Relaxed structures: P21 Te2O5(001) on P-3m1 CaMg2Sb2(0001)

3 cells of Te2O5(001) on 4 of CaMg2Sb2(0001), with [010] along [11-20]; the film is strained by +0.0% and −0.6% in the plane and −0.2% along its normal. The learned potential PET-MAD placed the film on the substrate, for up to three pairs of terminations. DFT then relaxed up to 6 Å on each side of the interface, with the rest of the substrate held and the rest of the film rigid, and the same atoms of each slab alone.

The interface (12 Ca, 24 Mg, 90 O, 24 Sb and 36 Te atoms), relaxed in r2SCAN+rVV10:
186
Lattice="4.6518 0 0 0 16.1143 0 0 0 60.48" pbc="T T F"
Mg 2.323 1.347 7.528
Mg 4.649 5.376 7.528
Mg 2.323 9.405 7.528
Mg 4.649 13.433 7.528
Sb 4.651 2.689 8.122
Sb 2.325 6.717 8.122
Sb 4.651 10.746 8.122
Sb 2.325 14.774 8.122
Ca 0.004 0.002 10.079
Ca 2.33 4.031 10.079
Ca 0.004 8.059 10.079
Ca 2.33 12.088 10.079
Sb 2.326 1.343 11.905
Sb 0 5.371 11.905
Sb 2.326 9.4 11.905
Sb 0 13.429 11.905
Mg 0 2.686 12.833
Mg 2.326 6.714 12.833
Mg 0 10.743 12.833
Mg 2.326 14.771 12.833
Mg 2.326 1.343 14.811
Mg 0 5.371 14.811
Mg 2.326 9.4 14.811
Mg 0 13.429 14.811
Sb 0 2.686 15.738
Sb 2.326 6.714 15.738
Sb 0 10.743 15.738
Sb 2.326 14.771 15.738
Ca 0 0 17.591
Ca 2.326 4.029 17.591
Ca 0 8.057 17.591
Ca 2.326 12.086 17.591
Sb 2.326 1.343 19.443
Sb 0 5.371 19.443
Sb 2.326 9.4 19.443
Sb 0 13.429 19.443
Mg 0 2.686 20.371
Mg 2.326 6.714 20.371
Mg 0 10.743 20.371
Mg 2.326 14.771 20.371
Mg 2.326 1.343 22.349
Mg 0 5.371 22.349
Mg 2.326 9.4 22.349
Mg 0 13.429 22.349
Sb 2.337 6.703 23.235
Sb 4.64 10.768 23.246
Sb 0.007 2.664 23.257
Sb 2.325 14.773 23.289
Ca 0.056 8.123 25.024
Ca 2.347 3.941 25.11
Ca 2.225 12.138 25.229
Ca 0.021 16.064 25.266
Sb 4.648 5.421 26.776
Sb 2.453 9.414 26.812
Sb 2.463 1.321 27.095
Sb 4.394 13.329 27.241
Mg 2.316 6.739 27.47
Mg 0.189 2.781 27.865
Mg 0.157 10.519 27.998
Mg 1.972 14.813 28.169
O 0.335 3.479 29.673
O 0.433 9.608 29.711
O 1.391 14.93 30.074
Te 4.392 14.415 30.698
Te 3.809 8.956 30.85
Te 3.676 3.287 30.93
O 0.192 7.66 31.836
O 0.202 12.988 31.913
O 0.109 2.141 32.01
O 4.166 4.832 31.973
O 4.233 10.344 32.095
O 4.36 15.716 32.128
O 2.217 6.331 32.929
O 2.252 14.363 32.92
O 2.236 0.954 32.986
O 2.147 3.607 32.964
O 2.225 9.03 32.951
O 2.209 11.687 32.98
Te 1.024 7.657 33.62
Te 0.998 2.226 33.703
Te 1.054 13.029 33.651
Te 3.313 4.973 33.768
Te 3.337 10.382 33.826
Te 3.345 15.704 33.784
O 4.544 6.299 34.375
O 4.553 11.711 34.443
O 4.543 0.902 34.515
O 4.52 3.597 34.458
O 4.548 9.007 34.453
O 4.567 14.357 34.467
O 1.987 2.325 35.334
O 1.976 7.724 35.3
O 1.995 13.08 35.315
O 2.466 4.989 35.46
O 2.497 10.387 35.507
O 2.48 15.717 35.458
Te 1.617 3.613 36.704
Te 1.617 8.984 36.704
Te 1.617 14.356 36.704
O 3.254 3.253 37.511
O 3.254 8.625 37.511
O 3.254 13.996 37.511
O 0.938 1.823 37.648
O 0.938 7.194 37.648
O 0.938 12.565 37.648
Te 3.95 1.466 38.449
Te 3.95 6.838 38.449
Te 3.95 12.209 38.449
O 0.21 0.099 39.654
O 0.21 5.47 39.654
O 0.21 10.841 39.654
O 4.319 2.81 39.789
O 4.319 8.181 39.789
O 4.319 13.553 39.789
O 2.289 1.502 40.619
O 2.289 6.874 40.619
O 2.289 12.245 40.619
O 2.285 4.212 40.65
O 2.285 9.583 40.65
O 2.285 14.955 40.65
Te 1.07 0.153 41.312
Te 1.07 5.525 41.312
Te 1.07 10.896 41.312
Te 3.396 2.864 41.457
Te 3.396 8.236 41.457
Te 3.396 13.607 41.457
O 4.61 4.179 42.117
O 4.61 9.551 42.117
O 4.61 14.922 42.117
O 4.611 1.514 42.155
O 4.611 6.885 42.155
O 4.611 12.257 42.155
O 1.998 0.204 42.976
O 1.998 5.575 42.976
O 1.998 10.947 42.976
O 2.53 2.911 43.112
O 2.53 8.283 43.112
O 2.53 13.654 43.112
Te 1.617 1.544 44.316
Te 1.617 6.915 44.316
Te 1.617 12.287 44.316
O 3.254 1.184 45.123
O 3.254 6.556 45.123
O 3.254 11.927 45.123
O 0.938 5.125 45.261
O 0.938 10.496 45.261
O 0.938 15.868 45.261
Te 3.95 4.769 46.061
Te 3.95 10.14 46.061
Te 3.95 15.512 46.061
O 0.21 3.401 47.266
O 0.21 8.773 47.266
O 0.21 14.144 47.266
O 4.343 0.697 47.437
O 4.343 6.068 47.437
O 4.343 11.439 47.437
O 2.284 2.133 48.274
O 2.233 4.814 48.256
O 2.284 7.505 48.274
O 2.233 10.185 48.256
O 2.284 12.876 48.274
O 2.233 15.557 48.256
Te 1.041 3.438 48.963
Te 1.041 8.809 48.963
Te 1.041 14.181 48.963
Te 3.38 0.774 49.093
Te 3.38 6.145 49.093
Te 3.38 11.517 49.093
O 4.607 2.065 49.78
O 4.547 4.766 49.821
O 4.607 7.436 49.78
O 4.547 10.138 49.821
O 4.607 12.808 49.78
O 4.547 15.509 49.821
O 1.992 3.446 50.64
O 1.992 8.817 50.64
O 1.992 14.189 50.64
O 2.497 0.834 50.776
O 2.497 6.206 50.776
O 2.497 11.577 50.776
Te 1.834 4.825 52.013
Te 1.834 10.196 52.013
Te 1.834 15.568 52.013
O 3.329 4.386 52.901
O 3.329 9.758 52.901
O 3.329 15.129 52.901

The strained slab of P21 Te2O5(001) alone (90 O and 36 Te atoms), relaxed in r2SCAN+rVV10:
126
Lattice="4.6518 0 0 0 16.1143 0 0 0 38.4" pbc="T T F"
O 1.108 4.096 7.788
O 1.107 9.468 7.788
O 1.107 14.839 7.788
Te 4.223 3.632 8.566
Te 4.223 9.004 8.567
Te 4.223 14.375 8.567
O 0.142 2.257 9.833
O 0.142 7.628 9.833
O 0.142 13 9.833
O 4.275 5.001 9.939
O 4.275 10.373 9.94
O 4.275 15.744 9.94
O 2.216 0.961 10.823
O 2.225 3.642 10.784
O 2.216 6.333 10.822
O 2.225 9.013 10.784
O 2.216 11.704 10.823
O 2.225 14.385 10.784
Te 1.037 2.289 11.499
Te 1.037 7.66 11.499
Te 1.037 13.031 11.499
Te 3.345 4.996 11.615
Te 3.345 10.367 11.616
Te 3.345 15.738 11.616
O 4.545 0.966 12.294
O 4.569 3.648 12.315
O 4.545 6.337 12.294
O 4.569 9.019 12.315
O 4.545 11.709 12.294
O 4.569 14.39 12.315
O 1.984 2.355 13.155
O 1.984 7.726 13.155
O 1.984 13.098 13.155
O 2.509 5.016 13.297
O 2.509 10.387 13.297
O 2.509 15.759 13.297
Te 1.624 3.651 14.527
Te 1.624 9.023 14.527
Te 1.624 14.394 14.527
O 3.261 3.291 15.333
O 3.261 8.663 15.333
O 3.261 14.034 15.333
O 0.945 1.861 15.471
O 0.945 7.232 15.471
O 0.945 12.604 15.471
Te 3.956 1.504 16.272
Te 3.956 6.876 16.272
Te 3.956 12.247 16.272
O 0.217 0.137 17.477
O 0.217 5.508 17.477
O 0.217 10.88 17.477
O 4.326 2.848 17.612
O 4.326 8.219 17.612
O 4.326 13.591 17.612
O 2.296 1.54 18.441
O 2.296 6.912 18.441
O 2.296 12.283 18.441
O 2.292 4.25 18.473
O 2.292 9.621 18.473
O 2.292 14.993 18.473
Te 1.077 0.192 19.134
Te 1.077 5.563 19.134
Te 1.077 10.934 19.134
Te 3.403 2.903 19.28
Te 3.403 8.274 19.28
Te 3.403 13.645 19.28
O 4.616 4.218 19.94
O 4.616 9.589 19.94
O 4.616 14.96 19.94
O 4.618 1.552 19.978
O 4.618 6.923 19.978
O 4.618 12.295 19.978
O 2.005 0.242 20.799
O 2.005 5.613 20.799
O 2.005 10.985 20.799
O 2.537 2.95 20.935
O 2.537 8.321 20.935
O 2.537 13.692 20.935
Te 1.624 1.582 22.139
Te 1.624 6.954 22.139
Te 1.624 12.325 22.139
O 3.261 1.222 22.946
O 3.261 6.594 22.946
O 3.261 11.965 22.946
O 0.945 5.163 23.083
O 0.945 10.535 23.083
O 0.945 15.906 23.083
Te 3.956 4.807 23.884
Te 3.956 10.178 23.884
Te 3.956 15.55 23.884
O 0.217 3.439 25.089
O 0.217 8.811 25.089
O 0.217 14.182 25.089
O 4.35 0.735 25.259
O 4.35 6.106 25.259
O 4.35 11.477 25.259
O 2.291 2.171 26.097
O 2.24 4.852 26.079
O 2.291 7.543 26.097
O 2.24 10.223 26.079
O 2.291 12.914 26.097
O 2.24 15.595 26.079
Te 1.048 3.476 26.786
Te 1.048 8.848 26.786
Te 1.048 14.219 26.786
Te 3.386 0.812 26.916
Te 3.386 6.183 26.916
Te 3.386 11.555 26.916
O 4.614 2.103 27.602
O 4.554 4.804 27.644
O 4.614 7.474 27.602
O 4.554 10.176 27.644
O 4.614 12.846 27.602
O 4.554 15.547 27.644
O 1.998 3.484 28.462
O 1.998 8.855 28.462
O 1.998 14.227 28.462
O 2.504 0.872 28.599
O 2.504 6.244 28.599
O 2.504 11.615 28.599
Te 1.841 4.863 29.835
Te 1.841 10.234 29.835
Te 1.841 15.606 29.835
O 3.336 4.424 30.724
O 3.336 9.796 30.724
O 3.336 15.167 30.724
